Relaxed structures: R-3m CdCl2(0001) on P63/m Si3N4(0001)

4 cells of CdCl2(0001) on 1 of Si3N4(0001), with [2-1-10] along [11-20]; the film is strained by −1.1% and −1.1% in the plane and +1.4% along its normal. The learned potential PET-MAD placed the film on the substrate, for up to three pairs of terminations. DFT then relaxed up to 6 Å on each side of the interface, with the rest of the substrate held and the rest of the film rigid, and the same atoms of each slab alone.

The interface (16 Cd, 32 Cl, 52 N and 39 Si atoms), relaxed in r2SCAN+rVV10:
139
Lattice="7.5971 0 0 -3.7985 6.5793 0 0 0 56" pbc="T T F"
N -0.004 4.39 7.619
N 5.223 0.261 7.812
N 1.411 1.934 7.818
N 4.756 4.396 7.815
Si 0.042 2.711 8.085
Si -1.481 5.187 8.087
Si 1.431 5.266 8.082
Si 5.189 1.178 9.216
Si 2.226 1.498 9.218
Si 3.978 3.906 9.219
N 3.799 2.194 9.275
N -1.04 2.274 9.315
N 2.345 4.546 9.316
N -1.315 6.343 9.317
N 5.251 0.237 10.737
N 1.377 1.915 10.738
N -0.002 4.386 10.735
N 4.764 4.431 10.739
Si -0.185 2.654 10.789
Si 1.59 5.095 10.791
Si -1.41 5.412 10.791
Si 5.178 1.157 12.2
Si 2.211 1.518 12.2
N -1.023 2.185 12.214
N 3.799 2.193 12.204
Si 4.006 3.905 12.2
N 2.416 4.599 12.214
N -1.394 6.373 12.215
N 5.205 0.201 13.656
N 1.37 1.972 13.656
Si -0.215 2.672 13.656
N 0 4.386 13.656
N 4.821 4.407 13.656
Si 1.592 5.057 13.656
Si -1.377 5.43 13.656
Si 5.176 1.149 15.108
Si 2.206 1.522 15.108
N -1.022 2.172 15.108
N 3.799 2.193 15.108
Si 4.014 3.907 15.108
N 2.428 4.608 15.108
N -1.406 6.378 15.108
N 5.205 0.201 16.559
N 1.37 1.972 16.559
Si -0.215 2.672 16.559
N 0 4.386 16.559
N 4.821 4.407 16.559
Si 1.592 5.057 16.559
Si -1.377 5.43 16.559
Si 5.176 1.149 18.01
Si 2.206 1.522 18.01
N -1.022 2.172 18.01
N 3.799 2.193 18.01
Si 4.014 3.907 18.01
N 2.428 4.608 18.01
N -1.406 6.378 18.01
N 5.205 0.201 19.462
N 1.37 1.972 19.462
Si -0.215 2.672 19.462
N 0 4.386 19.462
N 4.821 4.407 19.462
Si 1.592 5.057 19.462
Si -1.377 5.43 19.462
Si 5.178 1.155 20.921
Si 2.21 1.517 20.92
N -1.021 2.183 20.909
N 3.798 2.193 20.913
Si 4.008 3.906 20.92
N 2.419 4.604 20.909
N -1.398 6.372 20.909
Si -0.182 2.658 22.337
Si 1.588 5.092 22.337
Si -1.405 5.408 22.337
N 5.242 0.235 22.382
N 1.381 1.922 22.382
N 0 4.386 22.383
N 4.773 4.422 22.382
N 3.799 2.193 23.849
N -1.022 2.254 23.813
N 2.357 4.566 23.814
N -1.334 6.337 23.814
Si 5.193 1.18 23.895
Si 2.225 1.491 23.895
Si 3.979 3.906 23.895
Si 0.035 2.699 25.065
Si -1.477 5.198 25.066
Si 1.444 5.259 25.066
N 5.219 0.264 25.304
N 1.419 1.927 25.303
N 4.758 4.386 25.304
N 0.001 4.385 25.49
Cl -0.105 2.212 28.041
Cl 3.802 2.183 27.983
Cl 1.935 5.363 28.039
Cl -1.815 5.555 28.043
Cd 5.647 1.056 29.432
Cd 1.906 1.15 29.436
Cd 3.858 4.343 29.433
Cd 0.005 4.376 29.551
Cl 3.807 0.006 30.941
Cl 1.917 3.27 30.941
Cl 5.687 3.273 30.94
Cl 3.802 6.569 30.857
Cl 1.904 1.086 33.874
Cl 5.703 1.086 33.874
Cl 0.005 4.376 33.874
Cl 3.804 4.376 33.874
Cd 1.904 3.279 35.337
Cd 5.703 3.279 35.337
Cd 0.005 6.569 35.337
Cd 3.804 6.569 35.337
Cl 0.005 2.183 36.799
Cl 3.804 2.183 36.799
Cl -1.894 5.472 36.799
Cl 1.904 5.472 36.799
Cl 1.904 3.279 39.746
Cl 5.703 3.279 39.746
Cl 0.005 6.569 39.746
Cl 3.804 6.569 39.746
Cd 0.005 2.183 41.209
Cd 3.804 2.183 41.209
Cd -1.894 5.472 41.209
Cd 1.904 5.472 41.209
Cl 1.904 1.086 42.671
Cl 5.703 1.086 42.671
Cl 0.005 4.376 42.671
Cl 3.804 4.376 42.671
Cl 0.005 2.181 45.624
Cl 3.803 2.181 45.624
Cl -1.895 5.471 45.624
Cl 1.904 5.471 45.624
Cd 1.905 1.084 47.082
Cd 5.703 1.084 47.082
Cd 0.005 4.374 47.082
Cd 3.804 4.374 47.082
Cl 1.905 3.276 48.546
Cl 5.704 3.276 48.546
Cl 0.006 6.566 48.546
Cl 3.804 6.566 48.546

The strained slab of R-3m CdCl2(0001) alone (16 Cd and 32 Cl atoms), relaxed in r2SCAN+rVV10:
48
Lattice="7.5971 0 0 -3.7985 6.5793 0 0 0 33.6" pbc="T T F"
Cl 0.004 2.181 6.517
Cl 3.804 2.178 6.515
Cl -1.895 5.469 6.516
Cl 1.903 5.469 6.516
Cd 1.905 1.085 7.978
Cd 5.702 1.084 7.981
Cd 0.005 4.375 7.984
Cd 3.803 4.372 7.98
Cl 1.903 3.277 9.439
Cl 5.702 3.278 9.438
Cl 0.004 6.569 9.439
Cl 3.804 6.566 9.436
Cl 1.906 1.085 12.414
Cl 5.705 1.085 12.414
Cl 0.007 4.374 12.414
Cl 3.805 4.374 12.414
Cd -1.892 3.278 13.876
Cd 1.906 3.278 13.876
Cd -3.792 6.567 13.876
Cd 0.007 6.567 13.876
Cl 0.007 2.181 15.338
Cl 3.805 2.181 15.338
Cl -1.892 5.471 15.338
Cl 1.906 5.471 15.338
Cl -1.892 3.278 18.285
Cl 1.906 3.278 18.285
Cl -3.792 6.567 18.285
Cl 0.007 6.567 18.285
Cd 0.007 2.181 19.748
Cd 3.805 2.181 19.748
Cd -1.892 5.471 19.748
Cd 1.906 5.471 19.748
Cl 1.906 1.085 21.21
Cl 5.705 1.085 21.21
Cl 0.007 4.374 21.21
Cl 3.805 4.374 21.21
Cl 0.006 2.179 24.164
Cl 3.805 2.179 24.164
Cl -1.893 5.469 24.164
Cl 1.905 5.469 24.164
Cd 1.906 1.082 25.621
Cd 5.705 1.082 25.621
Cd 0.007 4.372 25.621
Cd 3.805 4.372 25.621
Cl 1.907 3.274 27.085
Cl 5.705 3.274 27.085
Cl 0.008 6.564 27.085
Cl 3.806 6.564 27.085
